Relaxed structures from a DFT study of cyclo[CH(SiH2)CHCHCHCH] adsorbed on Si/Ti-terminated C54-TiSi2(131) (axes a < b < c)

They can include metastable forms and reference structures, such as a clean host or a free molecule. Learned potentials proposed many of the starting structures, and made any amorphous part.

A slab (C5H7Si49Ti24), relaxed in rev-vdW-DF2 with the first 36 atoms held:
85
Lattice="11.2998 0 0 -0.3276 9.7828 0 0 0 25" pbc="T T F"
Ti 2.534 0.134 6.02
Si -0.004 1.211 6
Si 8.731 2.317 6.04
Ti 6.192 3.394 6.02
Si 3.653 4.472 6
Si 1.088 5.578 6.04
Ti 9.849 6.655 6.02
Si 7.311 7.733 6
Si 4.746 8.839 6.04
Si 6.667 0.95 6.575
Si 4.103 2.057 6.615
Ti 1.564 3.134 6.596
Si 10.325 4.211 6.575
Si 7.76 5.317 6.615
Ti 5.221 6.395 6.596
Si 2.682 7.472 6.575
Si 0.117 8.578 6.615
Ti 8.879 9.656 6.596
Si 4.083 0.167 8.302
Si 1.518 1.274 8.342
Ti 10.279 2.351 8.322
Si 7.74 3.428 8.302
Si 5.175 4.535 8.342
Ti 2.636 5.612 8.322
Si 0.098 6.689 8.302
Si 8.832 7.796 8.342
Ti 6.294 8.873 8.322
Si 8.189 1.013 8.918
Ti 5.651 2.09 8.898
Si 3.112 3.168 8.878
Si 0.547 4.274 8.918
Ti 9.308 5.351 8.898
Si 6.769 6.428 8.878
Si 4.204 7.535 8.918
Ti 1.666 8.612 8.898
Si 10.427 9.69 8.878
Si 5.617 0.23 10.645
Si 0.492 2.394 10.572
Si 4.187 5.648 10.628
Si 7.836 8.891 10.598
Ti 3.049 1.349 10.736
Si 9.232 3.529 10.688
Ti 6.712 4.585 10.665
Si 1.614 6.786 10.696
Ti 10.363 7.846 10.669
Ti 9.733 1.028 11.164
Si 7.22 2.118 11.164
Ti 2.095 4.299 11.201
Si 10.881 5.408 11.159
Ti 5.752 7.565 11.238
Si 3.259 8.673 11.187
Si 0.934 0.006 11.266
Si 8.263 6.514 11.278
Si 4.644 3.253 11.355
Ti 10.749 3.542 12.848
Ti 7.167 0.222 12.863
Si 1.777 2.458 12.911
Si 8.315 4.535 12.898
Ti 3.146 6.817 12.902
Si 0.697 7.813 12.912
Si 9.294 8.971 12.936
Si 4.818 1.249 12.99
Si 5.648 5.715 12.993
Ti 2.559 0.051 13.445
Si 8.749 2.081 13.393
Ti 9.87 6.513 13.433
Si 11.151 1.06 13.523
Si 3.553 4.382 13.457
Si 1.067 5.37 13.504
Si 7.305 7.559 13.511
Si 4.775 8.627 13.568
Ti 6.221 3.325 13.97
Si 3.35 2.152 14.679
H 2.791 0.635 15.182
H 8.716 4.231 15.674
C 7.686 3.909 15.804
H 6.541 5.834 15.814
C 6.544 4.752 15.897
C 7.266 2.571 16.033
H 7.909 1.698 16.094
H 3.158 2.628 16.082
C 5.867 2.581 16.247
C 5.424 3.938 16.171
H 4.414 4.299 16.337
H 5.275 1.714 16.527

A slab (C5H7Si49Ti24), relaxed in rev-vdW-DF2 with the first 36 atoms held:
85
Lattice="11.2998 0 0 -0.3276 9.7828 0 0 0 25" pbc="T T F"
Ti 2.534 0.134 6.02
Si -0.004 1.211 6
Si 8.731 2.317 6.04
Ti 6.192 3.394 6.02
Si 3.653 4.472 6
Si 1.088 5.578 6.04
Ti 9.849 6.655 6.02
Si 7.311 7.733 6
Si 4.746 8.839 6.04
Si 6.667 0.95 6.575
Si 4.103 2.057 6.615
Ti 1.564 3.134 6.596
Si 10.325 4.211 6.575
Si 7.76 5.317 6.615
Ti 5.221 6.395 6.596
Si 2.682 7.472 6.575
Si 0.117 8.578 6.615
Ti 8.879 9.656 6.596
Si 4.083 0.167 8.302
Si 1.518 1.274 8.342
Ti 10.279 2.351 8.322
Si 7.74 3.428 8.302
Si 5.175 4.535 8.342
Ti 2.636 5.612 8.322
Si 0.098 6.689 8.302
Si 8.832 7.796 8.342
Ti 6.294 8.873 8.322
Si 8.189 1.013 8.918
Ti 5.651 2.09 8.898
Si 3.112 3.168 8.878
Si 0.547 4.274 8.918
Ti 9.308 5.351 8.898
Si 6.769 6.428 8.878
Si 4.204 7.535 8.918
Ti 1.666 8.612 8.898
Si 10.427 9.69 8.878
Si 0.52 2.377 10.606
Si 4.152 5.662 10.6
Si 7.831 8.896 10.63
Si 5.594 0.254 10.679
Ti 3.044 1.324 10.66
Si 9.263 3.52 10.68
Ti 6.686 4.606 10.737
Si 1.595 6.789 10.684
Ti 10.361 7.854 10.674
Ti 9.736 1.039 11.194
Si 7.24 2.152 11.157
Ti 2.081 4.302 11.18
Si 10.877 5.407 11.178
Si 3.226 8.672 11.18
Si 4.588 3.255 11.262
Ti 5.746 7.552 11.271
Si 0.629 9.774 11.281
Si 8.29 6.506 11.372
Ti 7.128 0.319 12.866
Si 4.664 1.288 12.895
Si 1.973 2.459 12.934
Ti 10.811 3.527 12.873
Ti 3.143 6.798 12.87
Si 0.69 7.818 12.932
Si 8.386 4.515 12.957
Si 5.58 5.696 13.011
Si 9.314 8.988 12.959
Ti 6.234 3.231 13.416
Ti 2.543 0.003 13.455
Si 11.254 1.056 13.515
Si 8.788 2.09 13.518
Si 3.552 4.32 13.47
Si 1.116 5.369 13.462
Ti 9.861 6.511 13.546
Si 4.689 8.684 13.497
Si 7.309 7.717 13.613
Si 6.302 5.113 15.241
H 6.404 3.548 15.364
C 7.876 7.412 15.541
C 9.334 7.774 15.624
C 9.237 5.46 15.665
C 10.076 6.598 15.825
H 9.704 8.785 15.78
H 9.567 4.447 15.894
C 7.828 5.928 15.979
H -0.144 6.571 15.982
H 7.212 8.071 16.117
H 5.156 5.439 16.152
H 7.686 5.891 17.083

A slab (C5H7Si49Ti24), relaxed in rev-vdW-DF2 with the first 36 atoms held:
85
Lattice="11.2998 0 0 -0.3276 9.7828 0 0 0 25" pbc="T T F"
Ti 2.534 0.134 6.02
Si -0.004 1.211 6
Si 8.731 2.317 6.04
Ti 6.192 3.394 6.02
Si 3.653 4.472 6
Si 1.088 5.578 6.04
Ti 9.849 6.655 6.02
Si 7.311 7.733 6
Si 4.746 8.839 6.04
Si 6.667 0.95 6.575
Si 4.103 2.057 6.615
Ti 1.564 3.134 6.596
Si 10.325 4.211 6.575
Si 7.76 5.317 6.615
Ti 5.221 6.395 6.596
Si 2.682 7.472 6.575
Si 0.117 8.578 6.615
Ti 8.879 9.656 6.596
Si 4.083 0.167 8.302
Si 1.518 1.274 8.342
Ti 10.279 2.351 8.322
Si 7.74 3.428 8.302
Si 5.175 4.535 8.342
Ti 2.636 5.612 8.322
Si 0.098 6.689 8.302
Si 8.832 7.796 8.342
Ti 6.294 8.873 8.322
Si 8.189 1.013 8.918
Ti 5.651 2.09 8.898
Si 3.112 3.168 8.878
Si 0.547 4.274 8.918
Ti 9.308 5.351 8.898
Si 6.769 6.428 8.878
Si 4.204 7.535 8.918
Ti 1.666 8.612 8.898
Si 10.427 9.69 8.878
Ti 6.704 4.579 10.636
Si 4.183 5.639 10.614
Si 7.832 8.916 10.627
Si 5.596 0.256 10.678
Ti 3.041 1.334 10.679
Si 0.509 2.399 10.654
Si 9.265 3.504 10.674
Si 1.628 6.765 10.667
Ti 10.361 7.849 10.676
Ti 9.723 1.037 11.217
Si 7.221 2.141 11.175
Si 10.861 5.394 11.194
Si 8.258 6.517 11.245
Ti 5.755 7.566 11.178
Si 3.228 8.685 11.174
Si 0.945 0.011 11.299
Si 4.613 3.257 11.287
Ti 2.094 4.291 11.257
Si 8.265 4.538 12.798
Ti 7.139 0.279 12.88
Si 4.661 1.265 12.919
Si 5.693 5.736 12.948
Ti 3.198 6.843 12.862
Si 0.64 7.803 12.855
Si 1.981 2.419 12.983
Ti 10.748 3.615 13.014
Si 9.319 8.983 13.006
Ti 6.201 3.243 13.443
Si 7.269 7.591 13.449
Si 11.225 1.071 13.532
Si 8.713 2.11 13.517
Si 3.735 4.301 13.457
Si 1.232 5.457 13.451
Ti 9.862 6.455 13.485
Si 4.811 8.643 13.472
Ti 2.217 9.711 13.536
C 10.489 4.862 15.195
C 0.696 5.114 15.294
Si 2.393 7.492 15.256
H 10.063 3.878 15.441
H 1.98 9.033 15.398
C 9.848 6.059 15.689
H 1.28 4.32 15.78
H 8.764 6.178 15.793
C 10.769 7.079 15.886
C 0.859 6.521 15.971
H 10.508 8.085 16.218
H 3.389 7.473 16.387
H 1.108 6.395 17.047

A slab (C5H7Si49Ti24), relaxed in rev-vdW-DF2 with the first 36 atoms held:
85
Lattice="11.2998 0 0 -0.3276 9.7828 0 0 0 25" pbc="T T F"
Ti 2.534 0.134 6.02
Si -0.004 1.211 6
Si 8.731 2.317 6.04
Ti 6.192 3.394 6.02
Si 3.653 4.472 6
Si 1.088 5.578 6.04
Ti 9.849 6.655 6.02
Si 7.311 7.733 6
Si 4.746 8.839 6.04
Si 6.667 0.95 6.575
Si 4.103 2.057 6.615
Ti 1.564 3.134 6.596
Si 10.325 4.211 6.575
Si 7.76 5.317 6.615
Ti 5.221 6.395 6.596
Si 2.682 7.472 6.575
Si 0.117 8.578 6.615
Ti 8.879 9.656 6.596
Si 4.083 0.167 8.302
Si 1.518 1.274 8.342
Ti 10.279 2.351 8.322
Si 7.74 3.428 8.302
Si 5.175 4.535 8.342
Ti 2.636 5.612 8.322
Si 0.098 6.689 8.302
Si 8.832 7.796 8.342
Ti 6.294 8.873 8.322
Si 8.189 1.013 8.918
Ti 5.651 2.09 8.898
Si 3.112 3.168 8.878
Si 0.547 4.274 8.918
Ti 9.308 5.351 8.898
Si 6.769 6.428 8.878
Si 4.204 7.535 8.918
Ti 1.666 8.612 8.898
Si 10.427 9.69 8.878
Si 0.534 2.373 10.601
Si 9.313 3.457 10.587
Si 4.17 5.68 10.621
Si 7.815 8.898 10.617
Si 5.575 0.279 10.7
Ti 3.048 1.33 10.707
Ti 6.697 4.587 10.678
Si 1.581 6.785 10.678
Ti 10.341 7.842 10.672
Si 3.196 8.654 11.148
Ti 9.737 1.017 11.202
Si 7.226 2.164 11.181
Ti 2.084 4.316 11.224
Si 10.88 5.407 11.187
Si 4.598 3.288 11.293
Si 8.272 6.494 11.264
Si 0.604 9.77 11.264
Ti 5.719 7.613 11.405
Si 8.427 4.415 12.687
Ti 7.155 0.324 12.84
Ti 10.823 3.501 12.838
Ti 3.125 6.794 12.888
Si 0.642 7.774 12.944
Si 4.679 1.35 12.985
Si 2.001 2.476 12.979
Si 5.597 5.663 12.982
Si 9.327 8.966 12.998
Ti 2.491 0.006 13.396
Si 11.262 1.026 13.481
Si 8.838 2.046 13.544
Ti 6.319 3.313 13.534
Si 3.566 4.318 13.534
Si 1.077 5.366 13.526
Ti 9.804 6.381 13.537
Si 7.375 7.653 13.573
Si 4.603 8.783 13.621
Si 7.523 5.407 14.753
H 9.108 5.523 15.195
H 7.147 3.901 15.252
C 6.768 7.96 15.418
C 5.308 8.483 15.444
H 7.472 8.66 15.896
H 5.197 9.44 15.989
C 6.757 6.554 16.109
C 4.538 7.365 16.078
H 3.455 7.403 16.225
C 5.318 6.323 16.424
H 4.951 5.401 16.879
H 7.399 6.494 17.008

A slab (C5H7Si49Ti24), relaxed in rev-vdW-DF2 with the first 36 atoms held:
85
Lattice="11.2998 0 0 -0.3276 9.7828 0 0 0 25" pbc="T T F"
Ti 2.534 0.134 6.02
Si -0.004 1.211 6
Si 8.731 2.317 6.04
Ti 6.192 3.394 6.02
Si 3.653 4.472 6
Si 1.088 5.578 6.04
Ti 9.849 6.655 6.02
Si 7.311 7.733 6
Si 4.746 8.839 6.04
Si 6.667 0.95 6.575
Si 4.103 2.057 6.615
Ti 1.564 3.134 6.596
Si 10.325 4.211 6.575
Si 7.76 5.317 6.615
Ti 5.221 6.395 6.596
Si 2.682 7.472 6.575
Si 0.117 8.578 6.615
Ti 8.879 9.656 6.596
Si 4.083 0.167 8.302
Si 1.518 1.274 8.342
Ti 10.279 2.351 8.322
Si 7.74 3.428 8.302
Si 5.175 4.535 8.342
Ti 2.636 5.612 8.322
Si 0.098 6.689 8.302
Si 8.832 7.796 8.342
Ti 6.294 8.873 8.322
Si 8.189 1.013 8.918
Ti 5.651 2.09 8.898
Si 3.112 3.168 8.878
Si 0.547 4.274 8.918
Ti 9.308 5.351 8.898
Si 6.769 6.428 8.878
Si 4.204 7.535 8.918
Ti 1.666 8.612 8.898
Si 10.427 9.69 8.878
Si 5.653 0.202 10.602
Si 0.502 2.385 10.576
Si 4.17 5.646 10.614
Si 7.837 8.902 10.632
Ti 3.04 1.327 10.662
Si 9.241 3.523 10.687
Ti 6.705 4.588 10.681
Si 1.598 6.792 10.691
Ti 10.355 7.865 10.693
Ti 9.726 1.037 11.25
Si 7.195 2.141 11.238
Ti 2.08 4.311 11.203
Si 10.87 5.43 11.158
Ti 5.746 7.536 11.209
Si 3.239 8.668 11.184
Si 0.939 0.018 11.303
Si 4.608 3.256 11.291
Si 8.258 6.516 11.283
Si 4.698 1.155 12.69
Ti 10.838 3.578 12.824
Si 1.902 2.466 12.92
Si 8.3 4.504 12.936
Ti 3.147 6.795 12.869
Si 0.703 7.834 12.945
Ti 7.116 0.276 12.97
Si 5.658 5.723 13.024
Si 9.321 8.965 12.986
Si 3.627 4.4 13.436
Ti 9.863 6.513 13.439
Ti 2.595 0.067 13.512
Si 0.003 1.077 13.533
Si 8.927 2.172 13.508
Si 1.087 5.405 13.519
Si 7.288 7.53 13.503
Si 4.755 8.567 13.515
Ti 6.075 3.085 13.668
Si 3.647 2.254 14.694
C 6.81 1.326 15.044
H 6.772 0.223 15.155
H 3.269 0.681 15.173
C 8.14 2.025 15.277
C 7.641 3.416 15.604
C 5.743 2.081 15.726
H 8.302 4.271 15.741
H 8.806 1.588 16.049
H 3.13 2.816 15.993
C 6.315 3.38 16.023
H 5.049 1.594 16.42
H 5.776 4.209 16.482
